Hexagonal ZrNb2AlC2 from first principles

ZrNb2AlC2 was modelled from ZrTa2AlC2 (P63/mmc; itself a constructed crystal) by replacing Ta by Nb.

Our DFT code relaxed the cell in r2SCAN, with our DFT code's soft PAW datasets, plane waves to 500 eV, Gaussian smearing of 0.1 eV. A copy was also relaxed with PBEsol (our DFT code).

Computing times, on virtual CPUs of a shared AMD EPYC server
Method | k-points | One run
r2SCAN (our DFT code) | 12×12×2 | 43 s on 1 CPU
PBEsol (our DFT code) | 12×12×2 | 32 s on 1 CPU
MS2 (GPAW) | 12×12×2 | not given
HSE06 (our DFT code) | 11×11×2 | 50 s on 6 CPUs
One run is the wall time to compute the 12-atom cell from scratch, at fixed geometry with those k-points, plus any analysis of its bands, orbitals and charges, which differs between methods.

The formation energy's elemental references include diamond-cubic C. The resistivity is only the part that phonons cause in a perfect, ordered crystal, by the Boltzmann equation with harmonic phonons and no thermal expansion. In tests, half of 74 compounds measured 1.1 to 2 times r2SCAN's value, or 1.2 to 2.1 times PBEsol's, in part from their defects. A quarter measured more, carbides often several times as much, and a few about a third less than was computed. The mean over directions is the inverse of the mean conductivity, and is near a polycrystal's value.

The crystal is hexagonal (P63/mmc). Its primitive cell in fractional coordinates:
a, b, c = 3.183, 3.183, 19.3 Å; α, β, γ = 90°, 90°, 120°
C 0.3333 0.6667 0.5749
C 0.6667 0.3333 0.4251
C 0.6667 0.3333 0.0749
C 0.3333 0.6667 0.9251
Al 0 0 0.25
Al 0 0 0.75
Zr 0 0 0
Zr 0 0 0.5
Nb 0.3333 0.6667 0.1355
Nb 0.6667 0.3333 0.8645
Nb 0.6667 0.3333 0.6355
Nb 0.3333 0.6667 0.3645

Property | r2SCAN | PBEsol
Formation energy (eV/atom) | −0.778 | −0.715
Volume per atom (Å³) | 14.11 | 13.83
Resistivity from phonons at 300 K (mean over directions), in μΩ cm | 19.3 | 17.8
Bulk modulus (GPa) | n/a | 195

It has no band gap in r2SCAN, and the states at the Fermi level are mainly Nb d. It has none in HSE06 either.

At 0 K, r2SCAN finds no imaginary vibration in a supercell of 600 atoms.